Relaxed point defects in CoAl2 (Fd-3m)

Each is one defect in a periodic cell, named by the atoms that it adds and removes. Nearby atoms may have rearranged, and its site needn't be the most stable one. Unless it was free, the lattice is the bulk crystal's, which may come from another functional.

One interstitial H atom (Al32Co16H), relaxed in r2SCAN with the lattice free:
49
Lattice="-5.3956 0 5.3956 5.3956 0 5.3956 0 10.7937 0" pbc="T T T"
Al -0.795 6.743 1.348
Al -1.346 9.443 1.889
Co 0.339 0.335 2.359
Al 0.002 2.691 2.696
Al -2.678 5.371 2.716
Co -2.356 3.022 3.037
Co -0.328 5.049 3.027
Al 1.35 6.743 3.493
Al -1.348 0.799 4.046
Al 1.892 4.043 4.044
Al -1.348 7.275 4.046
Al -3.504 9.443 4.047
Al 0.809 9.443 4.044
Al 1.35 1.346 4.589
Al -4.045 6.743 4.598
Co -0.339 3.022 5.054
Co -2.367 5.049 5.065
Co 3.039 10.464 5.054
Al -5.394 0.001 5.395
Al -2.697 2.691 5.395
Al -0.017 5.371 5.376
Al 2.718 8.114 5.376
Co -3.035 0.335 5.733
Co -5.056 2.357 5.733
Co 2.359 5.734 5.735
Co 0.341 7.752 5.735
Al 4.05 4.043 6.202
Al -1.349 9.443 6.202
Al -0.804 1.346 6.744
Al 3.505 1.346 6.744
Al 1.35 3.49 6.744
Al -4.045 4.582 6.744
Al -1.9 6.743 6.744
H 1.35 6.743 6.744
Al -4.045 8.904 6.744
Al 1.35 9.996 6.744
Al -1.349 4.043 7.285
Co -3.035 2.357 7.755
Co 0.341 5.734 7.753
Co 2.359 7.752 7.753
Al -2.697 0.001 8.092
Al -0.017 8.114 8.111
Co -2.367 8.436 8.422
Co -0.339 10.464 8.433
Al 1.35 1.346 8.898
Al -1.348 1.893 9.441
Al 0.809 4.043 9.443
Al -1.348 6.211 9.441
Co -0.328 8.436 10.461

One interstitial Be atom (Al64BeCo32), relaxed in r2SCAN with the lattice free:
97
Lattice="0 0 -10.8198 10.8198 0 0 0 -10.8198 0" pbc="T T T"
Co 2.368 -10.479 -10.496
Co 0.336 -8.447 -10.496
Co 7.773 -5.074 -10.496
Co 5.741 -3.042 -10.496
Al 9.464 -6.76 -10.005
Al 4.054 -1.35 -10.005
Al 8.926 -9.471 -9.473
Al 10.002 -4.05 -9.473
Al 1.344 -1.888 -9.473
Al 6.765 -0.812 -9.473
Al 4.587 -9.504 -9.439
Al 6.798 -7.293 -9.439
Al 1.311 -6.228 -9.439
Al 3.522 -4.017 -9.439
Al 4.054 -6.76 -8.906
Al 9.464 -1.35 -8.933
Co 0.332 -10.483 -8.46
Co 2.368 -8.447 -8.464
Co 5.741 -5.074 -8.464
Co 7.777 -3.037 -8.46
Al 2.692 -10.818 -8.125
Al 10.817 -8.123 -8.125
Al 8.112 -5.398 -8.125
Al 5.417 -2.703 -8.125
Co 8.463 -7.773 -7.774
Co 10.466 -5.748 -7.774
Co 3.042 -2.352 -7.774
Co 5.067 -0.349 -7.774
Al 6.765 -9.471 -7.311
Al 1.344 -4.05 -7.311
Al 9.464 -10.01 -6.773
Al 4.054 -8.938 -6.773
Al 1.876 -6.76 -6.773
Al 6.233 -6.76 -6.773
Al 4.054 -4.582 -6.773
Al 9.464 -3.51 -6.773
Al 0.805 -1.35 -6.773
Al 7.304 -1.35 -6.773
Al 1.344 -9.471 -6.235
Al 6.765 -4.05 -6.235
Co 10.466 -7.773 -5.772
Co 8.463 -5.748 -5.772
Co 5.067 -2.352 -5.772
Co 3.042 -0.349 -5.772
Al 5.417 -10.818 -5.421
Al 8.112 -8.123 -5.421
Al 10.817 -5.398 -5.421
Al 2.692 -2.703 -5.421
Co 7.777 -10.483 -5.086
Co 5.741 -8.447 -5.082
Co 2.368 -5.074 -5.082
Co 0.332 -3.037 -5.086
Al 4.054 -6.76 -4.64
Al 9.464 -1.35 -4.613
Al 3.522 -9.504 -4.107
Al 10.002 -9.471 -4.073
Al 1.311 -7.293 -4.107
Al 6.798 -6.228 -4.107
Al 4.587 -4.017 -4.107
Al 8.926 -4.05 -4.073
Al 6.765 -1.888 -4.073
Al 1.344 -0.812 -4.073
Al 9.464 -6.76 -3.541
Al 4.054 -1.35 -3.541
Co 5.741 -10.479 -3.05
Co 7.773 -8.447 -3.05
Co 0.336 -5.074 -3.05
Co 2.368 -3.042 -3.05
Al 8.112 -10.818 -2.726
Al 5.407 -8.112 -2.715
Al 2.702 -5.408 -2.715
Al 10.817 -2.703 -2.726
Co 2.901 -7.914 -2.517
Co 5.208 -5.606 -2.517
Co 8.463 -2.352 -2.376
Co 10.466 -0.349 -2.376
Al 1.311 -9.504 -1.895
Al 6.798 -4.017 -1.895
Al 4.054 -10.037 -1.363
Al 9.464 -8.938 -1.363
Al 0.778 -6.76 -1.363
Be 4.054 -6.76 -1.363
Al 7.331 -6.76 -1.363
Al 9.464 -4.582 -1.363
Al 4.054 -3.484 -1.363
Al 1.876 -1.35 -1.363
Al 6.233 -1.35 -1.363
Al 6.798 -9.504 -0.831
Al 1.311 -4.017 -0.831
Co 10.466 -2.352 -0.35
Co 8.463 -0.349 -0.35
Co 5.208 -7.914 -0.209
Co 2.901 -5.606 -0.209
Al 10.817 -10.818 -0.001
Al 2.702 -8.112 -0.011
Al 5.407 -5.408 -0.011
Al 8.112 -2.703 -0.001

One interstitial He atom (Al64Co32He), relaxed in r2SCAN with the lattice free:
97
Lattice="-0.0002 0.0001 -10.7996 10.7996 -0.0002 0.0002 0.0002 -10.7996 0.0001" pbc="T T T"
Co 2.364 -10.464 -10.46
Co 0.339 -8.439 -10.46
Co 7.763 -5.065 -10.47
Co 5.739 -3.04 -10.47
Al 9.449 -6.75 -10.007
Al 4.053 -1.354 -10.007
Al 4.601 -9.452 -9.458
Al 8.901 -9.452 -9.458
Al 6.751 -7.294 -9.458
Al 1.351 -6.202 -9.458
Al 3.509 -4.052 -9.458
Al 9.993 -4.052 -9.458
Al 1.351 -1.902 -9.458
Al 6.751 -0.81 -9.458
Al 4.053 -6.75 -8.909
Al 9.449 -1.354 -8.909
Co 0.339 -10.464 -8.456
Co 2.364 -8.44 -8.456
Co 5.739 -5.065 -8.446
Co 7.763 -3.04 -8.446
Al 10.79 -8.091 -8.117
Al 8.099 -5.4 -8.11
Al 5.403 -2.704 -8.11
Al 2.712 -0.013 -8.117
Co 8.436 -7.761 -7.773
Co 10.46 -5.738 -7.773
Co 3.042 -2.367 -7.773
Co 5.066 -0.344 -7.773
Al 6.751 -9.452 -7.308
Al 1.351 -4.052 -7.308
Al 9.451 -9.986 -6.758
Al 4.051 -8.918 -6.758
Al 1.885 -6.752 -6.758
Al 6.202 -6.75 -6.76
Al 4.053 -4.601 -6.76
Al 9.449 -3.503 -6.76
Al 0.817 -1.352 -6.758
Al 7.3 -1.354 -6.76
Al 1.351 -9.452 -6.328
Al 6.751 -4.052 -6.216
Co 10.461 -7.763 -5.747
Co 8.436 -5.738 -5.749
Co 5.066 -2.367 -5.749
Co 3.04 -0.341 -5.747
Al 8.091 -8.091 -5.419
Al 10.79 -5.393 -5.419
Al 2.712 -2.711 -5.419
Al 5.41 -0.013 -5.419
Co 7.753 -10.464 -5.071
Co 5.749 -8.44 -5.071
Co 2.364 -5.054 -5.071
Co 0.339 -3.05 -5.071
Al 4.051 -6.753 -4.592
Al 9.451 -1.352 -4.592
He 1.351 -9.452 -4.058
Al 3.621 -9.453 -4.058
Al 9.881 -9.452 -4.058
Al 1.351 -7.182 -4.058
Al 6.751 -6.202 -4.058
Al 4.601 -4.052 -4.058
Al 8.901 -4.052 -4.058
Al 6.751 -1.902 -4.058
Al 1.352 -0.922 -4.058
Al 9.451 -6.752 -3.525
Al 4.051 -1.352 -3.524
Co 5.749 -10.464 -3.046
Co 7.753 -8.44 -3.046
Co 0.339 -5.054 -3.046
Co 2.364 -3.05 -3.046
Al 5.41 -8.091 -2.697
Al 2.712 -5.393 -2.697
Al 10.79 -2.711 -2.697
Al 8.092 -0.013 -2.698
Co 3.04 -7.763 -2.369
Co 5.066 -5.738 -2.367
Co 8.437 -2.367 -2.367
Co 10.462 -0.341 -2.37
Al 6.751 -4.052 -1.901
Al 1.352 -9.452 -1.789
Al 4.051 -9.986 -1.358
Al 9.452 -8.918 -1.359
Al 0.818 -6.752 -1.359
Al 7.3 -6.75 -1.356
Al 9.449 -4.601 -1.356
Al 4.053 -3.503 -1.356
Al 1.885 -1.352 -1.359
Al 6.202 -1.354 -1.356
Al 6.751 -9.452 -0.808
Al 1.351 -4.052 -0.808
Co 5.066 -7.761 -0.344
Co 3.043 -5.738 -0.344
Co 10.46 -2.367 -0.344
Co 8.437 -0.344 -0.344
Al 2.712 -8.091 0.001
Al 5.403 -5.4 -0.007
Al 8.099 -2.704 -0.007
Al 10.79 -0.013 0.001

One interstitial F atom (Al64Co32F), relaxed in r2SCAN with the lattice free:
97
Lattice="-0.0247 -0.0247 -10.8019 10.8019 -0.0247 0.0247 0.0247 -10.8019 -0.0247" pbc="T T T"
Al 0.011 -10.819 -10.819
Al 8.09 -2.741 -10.748
Co 2.371 -10.48 -10.49
Co 0.35 -8.459 -10.49
Co 7.763 -5.107 -10.457
Co 5.723 -3.067 -10.457
Al 9.46 -6.799 -10
Al 4.031 -1.371 -10
Al 4.599 -9.47 -9.479
Al 8.918 -9.497 -9.451
Al 6.757 -7.327 -9.47
Al 1.36 -6.232 -9.479
Al 3.503 -4.073 -9.47
Al 10.009 -4.107 -9.461
Al 1.333 -1.912 -9.451
Al 6.723 -0.821 -9.461
Al 4.056 -6.774 -8.931
Al 9.435 -1.396 -8.876
Co 0.342 -10.488 -8.461
Co 2.371 -8.459 -8.468
Co 5.74 -5.09 -8.474
Co 7.743 -3.087 -8.388
Al 2.7 -10.819 -8.13
Al 0.011 -8.13 -8.13
Al 8.113 -5.448 -8.111
Al 5.383 -2.718 -8.111
Co 8.452 -7.806 -7.776
Co 10.477 -5.796 -7.769
Co 3.024 -2.378 -7.776
Co 5.034 -0.354 -7.769
Al 6.748 -9.464 -7.326
Al 1.367 -4.082 -7.326
Al 9.459 -10.048 -6.751
Al 4.056 -8.924 -6.776
Al 1.906 -6.775 -6.776
Al 6.229 -6.793 -6.771
Al 4.037 -4.601 -6.771
Al 9.518 -3.592 -6.81
Al 0.782 -1.371 -6.751
Al 7.238 -1.312 -6.81
Al 6.692 -4.138 -6.297
Al 1.358 -9.473 -6.234
Co 8.501 -5.879 -5.793
Co 4.951 -2.329 -5.793
Co 10.484 -7.806 -5.744
Co 3.024 -0.346 -5.744
Al 5.407 -10.813 -5.429
Al 8.114 -8.176 -5.406
Al 0.017 -5.423 -5.429
Al 2.654 -2.716 -5.406
Co 7.768 -10.536 -5.06
Co 5.748 -8.467 -5.08
Co 2.363 -5.083 -5.08
Co 0.294 -3.063 -5.06
F 7.588 -3.242 -4.88
Al 4.078 -6.752 -4.617
Al 9.518 -1.312 -4.53
Al 3.528 -9.454 -4.074
Al 1.377 -7.302 -4.074
Al 6.792 -6.23 -4.084
Al 4.6 -4.038 -4.084
Al 10.034 -9.464 -4.04
Al 9.005 -4.138 -3.984
Al 6.692 -1.825 -3.984
Al 1.367 -0.796 -4.04
Al 9.479 -6.793 -3.521
Al 4.037 -1.351 -3.521
Co 5.765 -10.45 -3.057
Co 0.38 -5.065 -3.057
Co 7.788 -8.467 -3.04
Co 2.363 -3.042 -3.04
Al 8.137 -10.813 -2.699
Al 5.428 -8.09 -2.72
Al 2.74 -5.402 -2.72
Al 0.017 -2.693 -2.699
Co 3.069 -7.761 -2.386
Co 5.098 -5.732 -2.39
Co 10.477 -0.354 -2.326
Co 8.501 -2.329 -2.243
Al 1.385 -9.446 -1.915
Al 6.792 -4.038 -1.892
Al 4.081 -9.993 -1.373
Al 7.325 -6.752 -1.37
Al 0.837 -6.749 -1.373
Al 4.078 -3.505 -1.37
Al 9.484 -8.924 -1.348
Al 9.479 -4.601 -1.329
Al 6.229 -1.351 -1.329
Al 1.906 -1.346 -1.348
Al 6.782 -9.454 -0.82
Al 1.377 -4.048 -0.82
Co 5.094 -7.761 -0.361
Co 3.069 -5.736 -0.361
Co 10.484 -2.378 -0.316
Co 8.452 -0.346 -0.316
Al 2.734 -8.096 -0.026
Al 5.428 -5.402 -0.032

One interstitial C atom (Al64CCo32), relaxed in r2SCAN with the lattice free:
97
Lattice="-0.0281 -0.0281 -10.8043 10.8043 0.0281 0.0281 -0.0281 -10.8043 -0.0281" pbc="T T T"
Al 8.084 -2.696 -10.785
Al 10.775 -0.005 -10.773
Al 5.423 -5.356 -10.749
Co 2.318 -10.47 -10.514
Co 0.31 -8.461 -10.514
Co 7.755 -5.069 -10.461
Co 5.711 -3.024 -10.461
Al 9.428 -6.75 -9.975
Al 4.03 -1.352 -9.975
Al 4.549 -9.467 -9.478
Al 8.872 -9.452 -9.456
Al 1.313 -6.231 -9.478
Al 1.328 -1.908 -9.456
Al 6.751 -7.28 -9.421
Al 9.976 -4.053 -9.446
Al 3.499 -4.029 -9.421
Al 6.726 -0.804 -9.446
Al 4.024 -6.756 -8.862
Al 9.431 -1.349 -8.894
Co 0.286 -10.494 -8.479
Co 2.339 -8.441 -8.494
Co 5.711 -5.069 -8.416
Co 7.748 -3.031 -8.424
Al 2.645 -10.81 -8.141
Al -0.031 -8.134 -8.141
Al 8.084 -5.393 -8.088
Al 5.387 -2.696 -8.088
Co 8.416 -7.767 -7.756
Co 10.446 -5.735 -7.758
Co 3.013 -2.364 -7.756
Co 5.045 -0.334 -7.758
Al 6.716 -9.452 -7.3
Al 1.328 -4.064 -7.3
Al 9.418 -9.992 -6.754
Al 4.016 -8.944 -6.791
Al 1.836 -6.764 -6.791
Al 0.788 -1.362 -6.754
Al 6.197 -6.75 -6.744
Al 4.03 -4.583 -6.744
Al 9.431 -3.502 -6.741
Al 7.278 -1.349 -6.741
Al 1.307 -9.473 -6.249
Al 6.726 -4.053 -6.196
Co 10.413 -7.748 -5.759
Co 3.032 -0.367 -5.759
Co 8.414 -5.735 -5.726
Co 5.045 -2.365 -5.726
Al 8.059 -8.106 -5.398
Al 10.775 -5.381 -5.397
Al 2.673 -2.721 -5.398
Al 5.399 -0.005 -5.397
Co 7.721 -10.466 -5.082
Co 5.686 -8.433 -5.058
Co 2.347 -5.094 -5.058
Co 0.314 -3.058 -5.082
Al 3.994 -6.786 -4.722
Al 9.446 -1.334 -4.58
Al 3.466 -9.512 -4.128
Al 9.952 -9.444 -4.06
Al 1.267 -7.314 -4.128
Al 6.722 -6.202 -4.055
Al 4.577 -4.058 -4.055
Al 1.335 -0.828 -4.06
Al 8.9 -4.036 -4.04
Al 6.744 -1.88 -4.04
Al 9.409 -6.736 -3.532
Al 4.044 -1.371 -3.532
Co 5.686 -10.442 -3.049
Co 7.707 -8.413 -3.029
Co 0.338 -5.094 -3.049
Co 2.367 -3.073 -3.029
Al 8.059 -10.782 -2.722
Al 5.335 -8.093 -2.709
Al 2.687 -5.445 -2.709
Al -0.002 -2.721 -2.722
Co 2.86 -7.92 -2.536
Co 8.444 -2.336 -2.355
Co 5.105 -5.675 -2.324
Co 10.441 -0.338 -2.336
Al 1.267 -9.512 -1.93
Al 6.779 -4.001 -1.868
C 3.914 -6.865 -1.481
Al 3.994 -10.106 -1.402
Al 9.409 -8.916 -1.352
Al 0.673 -6.786 -1.402
Al 1.864 -1.371 -1.352
Al 7.338 -6.728 -1.344
Al 9.456 -4.555 -1.338
Al 4.052 -3.442 -1.344
Al 6.225 -1.324 -1.338
Al 6.722 -9.439 -0.818
Al 1.341 -4.058 -0.818
Co 5.105 -7.708 -0.291
Co 3.072 -5.675 -0.291
Co 10.474 -2.337 -0.323
Co 8.443 -0.306 -0.323
Al 2.687 -8.093 -0.061

One interstitial N atom (Al64Co32N, net moment 0.6 μB), relaxed in r2SCAN with the lattice free:
97
Lattice="0.03 0.03 -10.8057 10.8057 0.03 -0.03 -0.03 -10.8057 0.03" pbc="T T T"
Al 2.68 -8.062 -10.773
Al 8.129 -2.675 -10.803
Co 0.336 -8.421 -10.453
Co 7.77 -5.019 -10.483
Co 2.325 -10.43 -10.418
Co 5.76 -3.03 -10.448
Al 9.453 -6.708 -10.011
Al 4.031 -1.354 -9.99
Al 4.569 -9.434 -9.451
Al 8.908 -9.401 -9.47
Al 6.76 -7.253 -9.47
Al 10.007 -4.008 -9.47
Al 6.757 -0.786 -9.481
Al 1.347 -6.183 -9.44
Al 3.515 -4.037 -9.442
Al 1.348 -1.869 -9.442
Al 4.058 -6.729 -8.911
Al 9.462 -1.297 -8.941
Co 7.77 -2.995 -8.459
Co 0.326 -10.45 -8.42
Co 2.36 -8.421 -8.429
Co 5.74 -5.029 -8.45
Al -0.001 -8.085 -8.092
Al 8.106 -5.356 -8.122
Al 5.404 -2.668 -8.093
Al 2.717 0.019 -8.093
Co 8.443 -7.718 -7.778
Co 10.465 -5.695 -7.783
Co 3.044 -2.341 -7.752
Co 5.086 -0.299 -7.806
Al 6.754 -9.406 -7.325
Al 1.347 -4.038 -7.295
Al 9.456 -9.943 -6.774
Al 4.054 -8.855 -6.779
Al 6.218 -6.705 -6.774
Al 9.453 -3.468 -6.771
Al 7.336 -1.301 -6.809
Al 1.887 -6.738 -6.741
Al 4.058 -4.567 -6.749
Al 0.818 -1.327 -6.749
Al 1.347 -9.431 -6.196
Al 6.76 -4.008 -6.226
Co 10.46 -7.718 -5.761
Co 8.443 -5.701 -5.761
Co 5.058 -2.307 -5.702
Co 3.078 -0.327 -5.702
Al 5.402 -10.759 -5.459
Al 8.103 -8.057 -5.421
Al -0.001 -5.386 -5.394
Al 2.68 -2.705 -5.416
Co 7.771 -10.422 -5.089
Co 5.739 -8.389 -5.089
Co 2.36 -5.049 -5.058
Co 0.336 -3.025 -5.058
Al 9.492 -1.301 -4.653
Al 4.054 -6.699 -4.623
Al 6.849 -1.878 -4.167
Al 10.007 -9.406 -4.072
Al 3.477 -9.341 -4.137
Al 6.754 -6.153 -4.072
Al 8.908 -4.008 -4.077
Al 1.347 -7.283 -4.047
Al 4.569 -4.027 -4.045
Al 1.358 -0.816 -4.045
Al 3.992 -1.393 -3.577
Al 9.456 -6.705 -3.536
Co 5.895 -10.265 -3.213
Co 7.771 -8.389 -3.057
Co 0.326 -5.059 -3.028
Co 2.325 -3.06 -3.048
Al 8.142 -10.759 -2.719
Al 5.402 -8.019 -2.719
Al 2.687 -5.416 -2.692
Al 10.775 -2.668 -2.722
Co 5.056 -5.703 -2.373
Co 8.384 -2.307 -2.375
Co 10.488 -0.299 -2.403
Co 3.048 -7.807 -2.345
N 4.842 -0.543 -2.159
Al 1.328 -9.464 -1.857
Al 6.727 -4.027 -1.887
Al 9.462 -8.855 -1.372
Al 7.306 -6.699 -1.372
Al 9.432 -4.567 -1.375
Al 3.962 -9.931 -1.28
Al 0.788 -6.759 -1.345
Al 4.001 -3.519 -1.319
Al 1.866 -1.384 -1.319
Al 6.259 -1.393 -1.31
Al 6.819 -9.341 -0.794
Al 1.318 -4.067 -0.803
Co 5.028 -7.807 -0.365
Co 10.434 -2.341 -0.361
Co 8.384 -0.327 -0.395
Co 3.014 -5.756 -0.331
Al 5.374 -5.416 -0.005
Al 10.775 0.019 -0.035
